Relaxed point defects in BaSiAg2S4 (I-42m)

Each is one defect in a periodic cell, named by the atoms that it adds and removes. Nearby atoms may have rearranged, and its site needn't be the most stable one. Unless it was free, the lattice is the bulk crystal's, which may come from another functional.

S in place of one Ba atom (Ag12Ba5S25Si6, charge -2), relaxed in r2SCAN:
48
Lattice="-6.759 0 8.0786 -6.759 0 -8.0786 -3.3795 -10.1384 -4.0393" pbc="T T T"
S -8.802 -8.903 -8.832
Ba -6.749 -6.749 -8.047
S -8.973 -4.674 -6.861
S -11.498 -8.983 -6.725
Ag -6.933 -3.209 -6.397
Ag -10.188 -6.866 -6.282
Ag -6.385 -9.99 -5.475
S -12.331 -5.358 -5.291
S -7.977 -8.01 -5.224
S -5.575 -5.456 -5.246
S -7.994 -1.234 -5.134
S -15.579 -9.155 -4.241
Ba -10.095 -3.357 -4.07
Ba -10.202 -10.135 -4.044
Si -6.749 -6.739 -4.043
Si -13.476 -6.551 -3.994
Ba -3.388 -3.378 -3.986
Si -6.788 -0.054 -3.853
S -5.507 -7.979 -2.852
S -12.294 -7.894 -2.877
S -8.024 -5.51 -2.845
S -14.8 -5.5 -2.734
S -5.548 -1.301 -2.647
Ag -3.124 -7.301 -2.417
Ag -13.845 -10.034 -2.33
Ag -6.738 -3.446 -2.096
Ag -10.108 -6.81 -2.018
Ag -13.42 -3.174 -1.515
Ag -10.938 -0.752 -1.444
S -8.891 -8.958 -1.304
S -4.608 -4.717 -1.238
S -11.372 -4.65 -1.227
S -8.932 -2.206 -1.17
S -2.158 -2.186 -1.162
Ba -6.687 -6.843 -0.131
Si -3.457 -3.438 -0.031
Si -10.124 -3.48 0.051
S -11.356 -8.867 1.105
S -8.826 -4.726 1.155
S -4.628 -2.146 1.186
S -11.37 -2.346 1.326
Ag -3.128 -0.112 1.562
Ag -10.298 -6.72 1.808
Ag -6.864 -3.186 2.102
S -7.931 -7.701 2.696
S -8.243 -1.087 2.663
Si -6.858 0 3.886
S -5.699 -1.521 4.797

S in place of one Ba atom (Ag12Ba5S25Si6, charge -4), loosely relaxed in r2SCAN:
48
Lattice="-6.759 0 8.0786 -6.759 0 -8.0786 -3.3795 -10.1384 -4.0393" pbc="T T T"
S -8.714 -8.941 -8.78
Ba -6.787 -6.647 -8.084
Si -10.134 -10.113 -7.783
Ag -7.101 -2.119 -6.854
S -8.805 -4.472 -6.825
S -11.347 -8.798 -6.636
Ag -10.067 -6.648 -6.098
S -5.421 -5.637 -5.25
S -7.929 -8.008 -5.25
S -12.253 -5.364 -5.165
Ag -5.485 -9.814 -4.968
S -8.174 -1.116 -4.815
Si -13.536 -6.737 -4.153
S -16.604 -10.089 -4.028
Si -6.744 -6.753 -4.05
Ba -10.146 -3.337 -4.025
S -12.359 -8.032 -2.939
S -14.886 -5.752 -2.857
S -8.017 -5.446 -2.89
Ag -2.977 -7.813 -2.765
S -5.61 -7.96 -2.721
S -5.544 -1.332 -2.621
Ag -13.967 -10.115 -2.416
Ag -6.647 -3.488 -2.227
Ag -10.256 -6.712 -2.07
Ag -13.281 -2.714 -1.497
S -8.942 -8.843 -1.424
S -2.235 -2.235 -1.389
S -4.511 -4.793 -1.21
S -11.453 -4.54 -1.235
S -9.136 -2.018 -1.17
Ag -11.032 -0.31 -1.212
Si -10.243 -10.125 -0.31
Ba -6.676 -6.741 -0.098
Si -3.372 -3.441 -0.072
Ba -6.793 -0.007 -0.026
Si -10.139 -3.425 0.067
S -11.549 -8.892 0.771
S -8.822 -4.763 1.031
S -4.603 -2.171 1.128
S -11.32 -2.481 1.524
Ag -3.261 -0.095 1.743
Ag -6.839 -3.352 1.896
S -7.827 -7.84 2.473
Ag -10.33 -7.437 2.534
S -8.136 -1.226 2.556
Ba -10.054 -3.571 4.058
S -5.532 -1.269 4.723

S in place of one Ba atom (Ag12Ba5S25Si6, charge -3, atomic moments summing to 0.7 μB), loosely relaxed in r2SCAN:
48
Lattice="-6.759 0 8.0786 -6.759 0 -8.0786 -3.3795 -10.1384 -4.0393" pbc="T T T"
S -8.759 -8.898 -8.812
Ba -6.736 -6.681 -8.035
Ag -7.057 -1.855 -7.385
S -8.905 -4.629 -6.81
S -11.453 -8.927 -6.73
Ag -10.152 -6.809 -6.153
S -7.968 -8.006 -5.253
S -5.393 -5.671 -5.231
S -12.206 -5.357 -5.178
S -8.043 -1.185 -5.097
Ag -5.318 -9.882 -4.661
Si -6.768 -6.762 -4.064
Si -13.487 -6.674 -4.132
Ba -10.102 -3.317 -4.055
S -16.233 -9.648 -3.937
Si -6.78 -0.023 -3.84
S -12.365 -8.019 -2.917
S -14.805 -5.595 -2.859
S -8.019 -5.468 -2.885
S -5.65 -8.032 -2.755
S -5.559 -1.329 -2.676
Ag -3.108 -7.403 -2.485
Ag -13.978 -10.115 -2.424
Ag -6.772 -3.425 -2.217
Ag -10.187 -6.801 -2.117
Ag -13.446 -3.319 -1.862
Ag -10.884 -0.203 -1.352
S -8.959 -8.892 -1.26
S -4.529 -4.721 -1.302
S -11.362 -4.642 -1.27
S -2.134 -2.246 -1.224
S -9.097 -2.034 -1.188
Ba -6.66 -6.668 -0.137
Si -3.387 -3.5 -0.023
Si -10.151 -3.431 0.033
Ba -6.782 -0.001 -0.036
S -11.589 -9.013 0.985
S -8.852 -4.709 1.09
S -4.627 -2.198 1.136
S -11.438 -2.467 1.402
Ag -6.84 -3.34 1.837
Ag -3.427 -0.091 2.002
S -7.794 -7.722 2.451
S -8.139 -1.207 2.596
Ag -10.314 -7.488 2.675
Si -6.896 -0.046 3.875
Ba -10.115 -3.437 4.039
S -5.612 -1.364 4.91

S in place of one Si atom (Ag12Ba6S25Si5, charge +2), relaxed in r2SCAN:
48
Lattice="-6.759 0 8.0786 -6.759 0 -8.0786 -3.3795 -10.1384 -4.0393" pbc="T T T"
S -8.971 -8.956 -9.283
S -10.145 -10.127 -8.094
Ba -6.756 -6.736 -8.047
S -11.349 -8.997 -6.883
S -8.882 -4.575 -6.878
Ag -6.765 -3.404 -6.244
Ag -6.743 -10.129 -5.957
Ag -10.13 -6.738 -5.781
S -8.022 -8 -5.234
S -12.249 -5.558 -5.217
S -5.518 -5.509 -5.248
S -7.921 -1.176 -5.248
Si -13.517 -6.813 -4.043
Si -6.763 -6.735 -4.047
Ba -10.149 -3.4 -3.995
S -5.501 -8.003 -2.86
S -12.321 -8.035 -2.779
S -14.777 -5.573 -2.841
S -7.994 -5.508 -2.832
S -5.562 -1.154 -2.845
Ag -3.427 -6.682 -2.303
Ag -6.779 -10.106 -2.154
Ag -13.539 -3.396 -2.039
Ag -10.133 -6.753 -1.902
Ag -6.755 -3.388 -1.871
Ag -10.186 -0.026 -1.898
S -2.174 -2.11 -1.251
S -8.892 -8.882 -1.171
S -11.385 -4.618 -1.198
S -4.64 -4.561 -1.186
S -8.877 -2.119 -1.175
Ba -6.763 -6.727 -0.034
Si -10.135 -3.382 0.004
Si -3.377 -3.334 0.008
Ba -6.75 -0.002 0.114
S -11.387 -8.896 1.194
S -8.886 -4.625 1.202
S -11.395 -2.132 1.199
S -4.568 -2.11 1.279
Ag -10.153 -6.755 1.879
Ag -10.125 -0.023 1.856
Ag -6.744 -3.389 2.057
S -7.95 -8.02 2.756
S -8.004 -1.261 2.846
Ba -10.129 -10.13 3.921
Ba -10.122 -3.402 4.001
Si -6.763 -0.011 4.038
S -5.522 -1.273 5.227

S in place of one Si atom (Ag12Ba6S25Si5, charge +1, atomic moments summing to 0.7 μB), loosely relaxed in r2SCAN:
48
Lattice="-6.759 0 8.0786 -6.759 0 -8.0786 -3.3795 -10.1384 -4.0393" pbc="T T T"
S -8.906 -8.883 -9.381
S -10.143 -10.122 -8.108
Ba -6.753 -6.748 -8.064
S -8.89 -4.627 -6.858
S -11.422 -8.913 -6.821
Ag -6.796 -3.375 -6.16
Ag -13.558 -10.13 -5.967
Ag -10.174 -6.781 -5.909
S -7.998 -1.202 -5.32
S -8.008 -7.991 -5.241
S -12.262 -5.516 -5.223
S -5.525 -5.496 -5.246
Si -13.518 -6.771 -4.044
Si -6.765 -6.733 -4.044
Ba -10.138 -3.394 -4.001
S -5.511 -7.998 -2.859
S -12.292 -8.008 -2.821
S -14.762 -5.528 -2.842
S -7.994 -5.502 -2.824
S -5.472 -1.266 -2.725
Ag -13.511 -10.129 -2.156
Ag -3.382 -6.726 -2.174
Ag -6.784 -10.129 -2.136
Ag -13.516 -3.384 -2.042
Ag -3.357 -0.027 -1.952
Ag -10.133 -6.752 -1.938
Ag -6.724 -3.392 -1.942
S -8.897 -8.886 -1.187
S -11.384 -4.621 -1.197
S -4.618 -4.623 -1.175
S -8.887 -2.128 -1.187
S -2.135 -2.148 -1.202
Ba -6.773 -6.736 -0.023
Si -10.137 -3.38 0.002
Si -3.37 -3.382 0.016
Ba -6.749 -0.008 0.066
S -11.388 -8.9 1.2
S -8.893 -4.624 1.204
S -11.387 -2.135 1.204
S -4.587 -2.145 1.251
Ag -10.169 -6.749 1.921
Ag -6.767 -3.374 2.045
S -7.984 -7.986 2.791
S -8.01 -1.244 2.838
Ba -10.132 -10.129 3.949
Ba -10.134 -3.391 4.025
Si -6.765 -0.006 4.034
S -5.514 -1.257 5.225

Ag in place of one S atom (Ag13Ba6S23Si6, charge +1), relaxed in r2SCAN:
48
Lattice="-6.759 0 8.0786 -6.759 0 -8.0786 -3.3795 -10.1384 -4.0393" pbc="T T T"
Ag -8.566 -8.642 -9.69
Si -10.013 -10.001 -8.249
Ba -6.65 -6.61 -7.879
S -11.327 -8.852 -6.965
S -8.965 -4.637 -6.869
Ag -10.161 -6.754 -6.254
Ag -13.464 -10.086 -6.164
Ag -6.756 -10.104 -6.219
Ag -6.862 -3.431 -5.705
S -7.941 -1.191 -5.304
S -7.972 -7.964 -5.224
S -5.478 -5.483 -5.117
S -12.308 -5.603 -5.025
Ba -10.08 -10.116 -4.094
Si -6.774 -6.751 -3.971
Ba -10.142 -3.382 -4.04
Si -13.623 -6.861 -3.932
S -5.473 -1.156 -2.932
S -5.539 -8.045 -2.795
S -7.998 -5.505 -2.77
S -12.49 -8.132 -2.63
S -14.87 -5.694 -2.639
Ag -3.602 -6.617 -2.302
Ag -6.809 -3.259 -2.187
Ag -13.531 -3.363 -1.884
Ag -10.144 -6.732 -1.767
S -8.904 -8.865 -1.225
S -11.394 -4.595 -1.236
S -4.724 -4.518 -1.242
S -2.154 -2.177 -1.224
S -8.907 -2.092 -1.195
Ba -0.097 -0.073 -0.092
Ba -6.746 -6.728 0.045
Si -10.137 -3.361 -0.005
Si -3.431 -3.377 -0.006
S -11.376 -8.919 1.167
S -8.91 -4.615 1.197
S -11.447 -2.18 1.195
S -4.647 -2.145 1.22
Ag -9.963 -0.281 1.654
Ag -10.146 -6.754 2.003
Ag -6.708 -3.513 2.164
Ag -3.41 -0.081 2.161
S -7.894 -1.317 2.806
S -8.052 -8.046 2.86
Ba -10.099 -3.322 4.044
Si -6.726 -0.015 4.011
S -5.476 -1.229 5.226

Ag in place of one S atom (Ag13Ba6S23Si6, charge +3), loosely relaxed in r2SCAN:
48
Lattice="-6.759 0 8.0786 -6.759 0 -8.0786 -3.3795 -10.1384 -4.0393" pbc="T T T"
Ba -6.651 -6.635 -7.924
S -11.334 -8.854 -6.882
S -8.897 -4.625 -6.939
Ag -13.57 -10.129 -5.985
Ag -6.806 -3.463 -5.966
Ag -6.681 -10.06 -5.948
Ag -10.044 -6.677 -5.83
S -7.96 -1.213 -5.364
S -7.941 -7.975 -5.206
S -5.437 -5.482 -5.155
S -12.244 -5.576 -5.147
Ba -10.123 -3.39 -4.053
Ba -10.012 -10.095 -3.986
Si -13.526 -6.811 -4.024
Si -6.712 -6.726 -3.99
Si -7.066 -0.29 -3.775
S -5.453 -1.157 -2.89
S -5.443 -8.035 -2.824
S -7.97 -5.508 -2.802
S -12.41 -8.097 -2.69
S -14.806 -5.622 -2.737
Ag -15.143 -8.359 -2.35
Ag -3.576 -6.503 -2.397
Ag -6.794 -10.123 -2.07
Ag -13.525 -3.344 -1.951
Ag -6.821 -3.33 -1.948
Ag -10.092 -6.688 -1.731
S -2.186 -2.16 -1.301
S -8.873 -8.84 -1.227
S -11.381 -4.564 -1.225
S -4.703 -4.535 -1.228
S -8.879 -2.04 -1.135
Si -10.107 -10.135 -0.069
Ba -6.728 -6.727 0.001
Si -3.397 -3.368 -0.026
Si -10.138 -3.336 0.004
S -11.358 -8.894 1.132
S -8.899 -4.598 1.188
S -11.449 -2.115 1.199
S -4.585 -2.143 1.229
Ag -9.955 -0.225 1.604
Ag -10.129 -6.754 1.832
Ag -6.702 -3.447 1.957
S -8.017 -8.019 2.833
S -7.917 -1.283 2.773
Ba -10.088 -3.306 3.991
S -5.493 -1.257 5.161
Ba -6.879 -0.125 7.857

Ag in place of one S atom (Ag13Ba6S23Si6, charge -1), relaxed in r2SCAN:
48
Lattice="-6.759 0 8.0786 -6.759 0 -8.0786 -3.3795 -10.1384 -4.0393" pbc="T T T"
Ag -8.974 -8.642 -9.232
Ba -6.768 -0.048 -8.028
Ag -9.917 -7.06 -7.003
S -11.406 -9.146 -6.887
S -8.947 -4.553 -6.84
Ag -13.565 -10.057 -5.86
Ag -6.774 -3.493 -5.769
S -8 -7.975 -5.339
S -12.161 -5.67 -5.299
S -5.461 -5.548 -5.151
S -8.103 -1.439 -5.238
Ba -10.156 -10.09 -4.057
Si -13.503 -6.742 -4.056
Si -6.739 -0.266 -4.095
Si -6.752 -6.831 -4.038
Ba -10.152 -3.464 -4.037
Ba -3.423 -3.351 -4.003
S -5.495 -8.061 -2.846
S -8.016 -5.635 -2.81
S -12.405 -8.018 -2.73
S -5.588 -1.436 -2.714
Ag -13.493 -3.209 -2.553
Ag -7.002 -3.452 -2.219
Ag -3.494 -0.041 -1.722
Ag -10.184 -6.715 -1.612
Ag -3.066 -6.238 -1.549
S -8.926 -8.836 -1.219
S -11.357 -4.539 -1.223
S -4.726 -4.437 -1.194
S -2.143 -2.104 -1.186
S -8.937 -2.079 -1.148
Si -10.156 -10.085 -0.026
Ba -6.562 -6.835 -0.023
Ba -13.413 -6.556 0.046
Si -10.117 -3.36 0.041
Si -3.419 -3.306 0.041
S -11.4 -8.914 1.231
S -8.864 -4.632 1.197
S -11.391 -2.168 1.278
S -4.66 -2.099 1.285
Ag -3.38 -0.002 1.624
Ag -10.127 -6.768 1.698
Ag -10.224 -0.01 1.759
Ag -6.772 -3.491 2.433
S -7.992 -1.224 2.815
S -8.058 -7.949 2.878
S -7.882 -5.316 5.138
S -5.463 -1.148 5.2

Ag in place of one S atom (Ag13Ba6S23Si6, charge -3), loosely relaxed in r2SCAN:
48
Lattice="-6.759 0 8.0786 -6.759 0 -8.0786 -3.3795 -10.1384 -4.0393" pbc="T T T"
Ag -8.789 -8.84 -9.076
Ba -6.787 -0.007 -7.853
Ag -7.18 -9.87 -6.952
Ag -9.865 -7.171 -7.021
S -8.92 -4.527 -6.92
S -11.58 -9.155 -6.811
Ag -6.789 -3.342 -6.24
Ag -13.677 -10.115 -5.873
S -12.185 -5.633 -5.393
S -8.014 -7.985 -5.315
S -5.511 -5.477 -5.172
S -8.368 -1.511 -5.196
Si -7.004 -0.234 -4.162
Ba -10.122 -10.113 -4.109
Si -6.76 -6.801 -4.08
Si -13.446 -6.699 -4.061
Ba -10.259 -3.571 -4.038
Ba -3.406 -3.168 -4.014
S -5.506 -7.992 -2.863
S -12.156 -7.923 -2.892
S -14.626 -5.359 -2.904
S -8.023 -5.598 -2.836
S -5.827 -1.476 -2.784
Ag -6.783 -10.085 -2.073
Ag -10.113 -6.766 -1.986
Ag -13.618 -3.236 -2.036
Ag -7.013 -3.496 -1.946
Ag -3.124 -6.496 -1.574
Ag -13.163 -9.896 -1.454
S -4.64 -4.473 -1.298
S -11.341 -4.589 -1.19
S -2.214 -1.955 -1.239
S -8.82 -8.854 -1.114
S -8.971 -2.107 -1.041
Si -3.381 -3.278 -0.055
Ba -6.548 -6.816 -0.016
Ba -13.39 -6.648 0.032
Si -10.179 -3.379 0.101
S -4.674 -2.12 1.173
S -8.913 -4.635 1.275
S -11.412 -2.147 1.309
S -11.209 -8.952 1.363
Ag -6.693 -3.528 1.9
Ag -10.135 -6.747 2.037
S -7.764 -1.278 2.809
S -8.047 -7.97 3.01
Si -6.653 -0.001 4.107
S -5.431 -1.295 5.273

Ag in place of one S atom (Ag13Ba6S23Si6, charge -2, atomic moments summing to 0.6 μB), relaxed in r2SCAN:
48
Lattice="-6.759 0 8.0786 -6.759 0 -8.0786 -3.3795 -10.1384 -4.0393" pbc="T T T"
Ag -8.698 -8.902 -9.074
Ba -6.821 -0.039 -7.907
Ag -9.858 -7.101 -6.976
Ag -7.098 -9.895 -6.938
S -8.959 -4.624 -6.929
S -11.565 -9.034 -6.845
Ag -6.811 -3.413 -6.182
Ag -13.624 -10.125 -5.905
S -12.276 -5.584 -5.36
S -7.951 -7.999 -5.29
S -8.334 -1.49 -5.222
S -5.473 -5.471 -5.144
Si -7.034 -0.161 -4.17
Ba -10.107 -10.112 -4.111
Ba -10.255 -3.538 -4.055
Si -6.725 -6.791 -4.05
Si -13.488 -6.713 -4.041
Ba -3.409 -3.184 -4.016
S -12.116 -7.91 -2.936
S -5.483 -7.972 -2.791
S -8.002 -5.569 -2.839
S -14.694 -5.459 -2.817
S -5.808 -1.376 -2.822
Ag -10.092 -6.733 -2.05
Ag -6.798 -10.09 -2.043
Ag -6.964 -3.443 -2
Ag -13.596 -3.311 -1.983
Ag -3.246 -6.636 -1.678
Ag -13.051 -9.805 -1.468
S -4.662 -4.53 -1.293
S -11.345 -4.563 -1.219
S -2.203 -2.031 -1.236
S -8.852 -8.868 -1.141
S -8.946 -2.091 -1.054
Si -3.403 -3.331 -0.064
Ba -6.704 -6.771 0.022
Ba -13.311 -6.616 0.055
Si -10.197 -3.345 0.086
S -4.662 -2.141 1.165
S -11.23 -8.948 1.346
S -8.943 -4.616 1.259
S -11.444 -2.141 1.301
Ag -6.729 -3.486 1.907
Ag -10.122 -6.752 2.078
S -7.78 -1.292 2.823
S -8.055 -8.005 3.008
Si -6.659 -0.015 4.11
S -5.446 -1.292 5.293

Ag in place of one S atom (Ag13Ba6S23Si6, charge -4, atomic moments summing to 0.4 μB), loosely relaxed in r2SCAN:
48
Lattice="-6.759 0 8.0786 -6.759 0 -8.0786 -3.3795 -10.1384 -4.0393" pbc="T T T"
Ba -10.105 -10.098 -11.895
Ag -8.807 -8.884 -9.178
Ag -7.223 -9.867 -7.052
Ag -9.847 -7.26 -7.092
S -8.927 -4.555 -6.897
S -11.629 -9.176 -6.753
Ag -6.826 -3.353 -6.252
Ag -13.74 -10.09 -5.785
S -12.176 -5.595 -5.421
S -7.987 -7.981 -5.31
S -5.523 -5.482 -5.138
S -8.345 -1.505 -5.142
Ba -10.124 -10.11 -4.113
Si -13.432 -6.654 -4.077
Si -6.978 -0.21 -4.09
Si -6.753 -6.825 -4.035
Ba -10.22 -3.569 -4.024
Ba -3.414 -3.154 -3.99
S -12.131 -7.878 -2.92
S -14.601 -5.31 -2.924
S -5.503 -8.025 -2.823
S -7.992 -5.594 -2.787
S -5.842 -1.512 -2.722
Ag -6.774 -10.121 -2.064
Ag -10.096 -6.745 -2.038
Ag -13.574 -3.22 -2.014
Ag -7.025 -3.51 -1.838
Ag -13.209 -9.927 -1.593
Ag -3.11 -6.53 -1.644
S -4.606 -4.499 -1.3
S -11.344 -4.597 -1.184
S -2.186 -1.972 -1.215
S -8.826 -8.853 -1.129
S -9.004 -2.084 -1.012
Si -3.36 -3.3 -0.053
Ba -6.533 -6.831 -0.022
Ba -13.413 -6.678 0.014
Si -10.041 -10.126 0.06
Si -10.197 -3.385 0.116
S -4.655 -2.127 1.168
S -8.919 -4.629 1.282
S -11.446 -2.192 1.332
S -11.208 -8.953 1.369
Ag -6.707 -3.493 1.886
Ag -10.192 -6.715 2.064
S -7.782 -1.255 2.795
S -8.038 -7.876 2.933
S -5.42 -1.286 5.236

Ag in place of one Ba atom (Ag13Ba5S24Si6, charge -1), relaxed in r2SCAN:
48
Lattice="-6.759 0 8.0786 -6.759 0 -8.0786 -3.3795 -10.1384 -4.0393" pbc="T T T"
S -8.931 -8.903 -9.156
S -8.907 -4.686 -6.906
S -11.438 -8.974 -6.776
Ag -10.129 -6.849 -6.498
Ag -6.782 -3.345 -5.836
Ag -6.445 -10.061 -5.509
S -7.977 -8.044 -5.278
S -12.268 -5.581 -5.252
S -5.539 -5.523 -5.284
S -8.037 -1.288 -5.156
Si -6.762 -6.779 -4.082
Ba -10.106 -3.448 -4.057
Si -13.492 -6.788 -4.006
Ba -3.38 -3.356 -4.04
Si -6.807 -0.051 -3.967
S -5.503 -8.054 -2.886
S -12.305 -8.08 -2.813
S -7.969 -5.582 -2.813
S -14.717 -5.542 -2.793
S -5.508 -1.263 -2.79
Ag -13.903 -10.057 -2.577
Ag -6.796 -3.385 -2.477
Ag -13.535 -3.349 -2.388
Ag -10.166 -6.851 -1.58
Ag -3.318 -6.742 -1.522
Ag -10.465 -0.209 -1.472
S -8.827 -8.956 -1.292
S -11.341 -4.671 -1.225
S -4.652 -4.664 -1.236
S -8.888 -2.187 -1.19
S -2.118 -2.203 -1.22
Ba -13.493 -6.823 0
Ba -6.734 -6.842 -0.009
Si -10.118 -3.431 0.017
Si -3.38 -3.424 -0.048
Ba -6.749 -0.056 -0.011
S -11.318 -8.926 1.125
S -8.847 -4.675 1.209
S -11.377 -2.227 1.218
S -4.619 -2.221 1.193
Ag -10.221 -6.725 1.482
Ag -3.146 -0.187 1.51
Ag -6.75 -3.393 2.475
S -7.994 -8.025 2.841
S -8.01 -1.233 2.762
Ag -10.136 -8.222 4.001
Si -6.712 -0.047 3.959
S -5.467 -1.324 5.103

Ba in place of one S atom (Ag12Ba7S23Si6, charge +2), relaxed in r2SCAN:
48
Lattice="-6.759 0 8.0786 -6.759 0 -8.0786 -3.3795 -10.1384 -4.0393" pbc="T T T"
Ba -9.84 -7.034 -8.711
Ba -6.813 -0.23 -8.025
S -11.361 -8.983 -6.904
S -8.89 -4.693 -6.898
Ag -6.78 -3.478 -5.954
S -7.923 -7.951 -5.253
Ag -10.146 -6.842 -5.23
S -8.026 -1.393 -5.204
S -12.294 -5.636 -5.146
S -5.41 -5.506 -5.097
Si -6.625 -0.051 -4.244
Si -6.715 -6.752 -3.951
Ba -10.13 -3.402 -4.005
Ba -3.352 -3.265 -3.986
Si -13.543 -6.871 -3.949
Ag -3.371 -6.798 -3.928
S -5.399 -7.998 -2.776
S -14.808 -5.618 -2.762
S -5.49 -1.264 -2.849
S -12.358 -8.108 -2.679
S -7.975 -5.567 -2.736
Ag -10.127 -0.006 -2.266
Ag -3.411 -0.011 -2.203
Ag -10.149 -6.796 -2.085
Ag -6.822 -3.338 -1.954
Ag -13.554 -3.419 -1.945
S -8.872 -8.927 -1.192
S -11.347 -4.571 -1.235
S -4.701 -4.547 -1.186
S -2.152 -2.164 -1.188
S -8.888 -2.104 -1.161
Si -3.399 -3.378 0.035
Si -10.116 -3.348 0.013
Ba -6.686 -0.089 -0.024
Ba -6.838 -6.792 0.074
Ba -13.116 -6.642 0.158
S -11.318 -8.989 1.246
S -8.918 -4.648 1.229
S -11.385 -2.172 1.271
S -4.591 -2.179 1.302
Ag -9.967 -6.895 1.375
Ag -10.154 -0.097 1.807
Ag -6.736 -3.422 1.908
Ag -3.326 -0.018 2.296
S -7.956 -1.291 2.817
S -8.065 -8.097 2.948
Si -6.713 -0.092 4.023
S -5.482 -1.304 5.249

Ba in place of one S atom (Ag12Ba7S23Si6, charge +4), loosely relaxed in r2SCAN:
48
Lattice="-6.759 0 8.0786 -6.759 0 -8.0786 -3.3795 -10.1384 -4.0393" pbc="T T T"
Ba -8.911 -8.959 -8.592
S -8.828 -4.631 -6.903
S -11.381 -8.972 -6.691
Ag -13.859 -9.871 -6.162
Ag -6.63 -10.115 -5.756
Ag -10.079 -6.594 -5.663
Ag -6.845 -3.38 -5.735
S -7.9 -7.941 -5.476
S -12.306 -5.608 -5.111
S -5.384 -5.405 -5.064
S -7.96 -1.186 -5.097
Ba -10.165 -3.35 -4.231
Si -6.704 -6.783 -4.09
Ba -9.925 -10.004 -3.866
Si -13.597 -6.803 -3.914
Si -7.641 -0.89 -3.017
S -5.485 -8.14 -2.943
S -8.04 -5.607 -2.94
Ag -3.565 -6.605 -2.738
S -12.497 -8.088 -2.602
S -14.812 -5.596 -2.64
S -5.624 -1.366 -2.628
Ag -6.512 -3.719 -2.468
Ag -13.544 -3.378 -2.311
Ag -10.206 -6.811 -2.015
S -11.191 -4.462 -1.513
S -2.188 -2.183 -1.295
S -8.927 -1.665 -1.288
S -8.829 -8.806 -1.15
S -4.56 -4.75 -1.186
Si -10.05 -3.33 -0.162
Si -10.163 -10.08 -0.08
Ba -6.743 -6.719 0.016
Si -3.369 -3.437 -0.032
Ba -13.077 -6.225 0.102
S -8.803 -4.508 1.04
S -11.397 -2.158 1.049
S -11.395 -8.829 1.122
S -4.594 -2.18 1.164
Ag -9.93 -0.243 1.317
Ag -10.127 -6.637 2.051
Ag -6.669 -3.415 2.061
Ag -3.416 -0.077 2.068
S -7.93 -1.228 2.721
S -8.167 -7.909 2.941
Ba -10.006 -3.273 3.962
S -5.549 -1.262 5.088
Ba -6.835 -0.155 7.762

Ba in place of one S atom (Ag12Ba7S23Si6, charge -2), loosely relaxed in r2SCAN:
48
Lattice="-6.759 0 8.0786 -6.759 0 -8.0786 -3.3795 -10.1384 -4.0393" pbc="T T T"
Ag -9.694 -6.117 -9.256
Ba -6.583 -6.571 -7.819
Ag -9.658 -7.674 -7.196
Ag -7.626 -9.747 -7.099
S -8.911 -4.422 -6.949
S -11.633 -9.216 -6.764
Ag -6.783 -3.375 -6.036
Ag -13.788 -10.129 -5.781
S -12.044 -5.523 -5.442
S -7.949 -8.017 -5.156
S -8.304 -1.444 -5.183
S -5.488 -5.468 -5.073
Si -13.349 -6.598 -4.21
Ba -10.126 -10.096 -4.087
Ba -3.496 -3.141 -4.127
Si -6.924 -0.129 -4.137
Si -6.671 -6.84 -3.962
Ba -10.141 -3.535 -4.015
S -12.199 -7.859 -2.914
S -5.324 -8.057 -2.839
S -5.895 -1.524 -2.792
S -7.98 -5.694 -2.71
Ba -15.282 -8.672 -2.365
Ag -6.756 -10.068 -2.061
Ag -13.61 -3.398 -2.128
Ag -7.138 -3.51 -1.931
Ag -10.142 -6.775 -1.816
S -2.339 -2.13 -1.507
S -4.762 -4.425 -1.287
S -11.38 -4.568 -1.165
S -8.774 -8.861 -1.098
Ag -12.775 -9.706 -1.025
S -9.003 -2.048 -1.016
Si -3.444 -3.262 -0.09
Ba -0.52 -0.484 -0.094
Ba -6.417 -6.849 -0.022
Si -10.243 -3.295 0.103
S -4.645 -2.033 1.139
S -11.537 -2.033 1.249
S -8.971 -4.547 1.272
S -11.124 -8.94 1.352
Ag -6.672 -3.539 1.807
Ag -10.116 -6.704 1.859
S -7.911 -7.833 2.741
S -7.672 -1.325 2.808
Si -6.571 -0.038 4.11
S -7.943 -5.429 5.03
S -5.446 -1.376 5.311

Ba in place of one S atom (Ag12Ba7S23Si6, charge +3, atomic moments summing to 0.5 μB), loosely relaxed in r2SCAN:
48
Lattice="-6.759 0 8.0786 -6.759 0 -8.0786 -3.3795 -10.1384 -4.0393" pbc="T T T"
Ba -9.837 -7.109 -8.63
S -8.864 -4.696 -6.922
S -11.444 -9.017 -6.821
Ag -6.759 -10.132 -6.158
Ag -6.757 -3.48 -6.057
S -7.915 -7.946 -5.282
S -8.024 -1.346 -5.304
S -12.282 -5.627 -5.164
Ag -10.082 -6.726 -5.147
S -5.397 -5.492 -5.106
Si -13.532 -6.856 -3.958
Si -6.71 -6.738 -3.974
Ba -10.123 -3.361 -4.013
Si -6.879 -0.187 -3.981
Ag -3.403 -6.709 -3.807
S -5.408 -7.999 -2.784
S -7.995 -5.553 -2.783
S -5.487 -1.265 -2.839
S -12.337 -8.102 -2.706
S -14.812 -5.633 -2.747
Ag -10.136 -6.81 -2.13
Ag -10.226 -0.031 -1.986
Ag -13.555 -3.413 -1.935
Ag -6.792 -3.388 -1.72
S -11.331 -4.559 -1.28
S -8.858 -8.917 -1.196
S -4.661 -4.598 -1.212
S -2.164 -2.157 -1.216
S -8.848 -2.095 -1.122
Ba -13.568 -0.196 -0.079
Si -10.124 -3.36 -0.002
Si -3.381 -3.392 0.013
Ba -6.646 -0.055 0.026
Ba -6.922 -6.785 0.059
Ba -13.065 -6.607 0.119
S -11.32 -8.983 1.201
S -8.94 -4.652 1.23
S -11.402 -2.149 1.22
S -4.592 -2.2 1.265
Ag -10.009 -6.884 1.486
Ag -9.983 -0.176 1.612
Ag -6.736 -3.471 1.846
Ag -3.375 -0.021 2.125
S -7.91 -1.314 2.782
S -8.063 -8.072 2.945
Ba -10.092 -3.251 4.043
Si -6.7 -0.088 4.001
S -5.492 -1.32 5.229
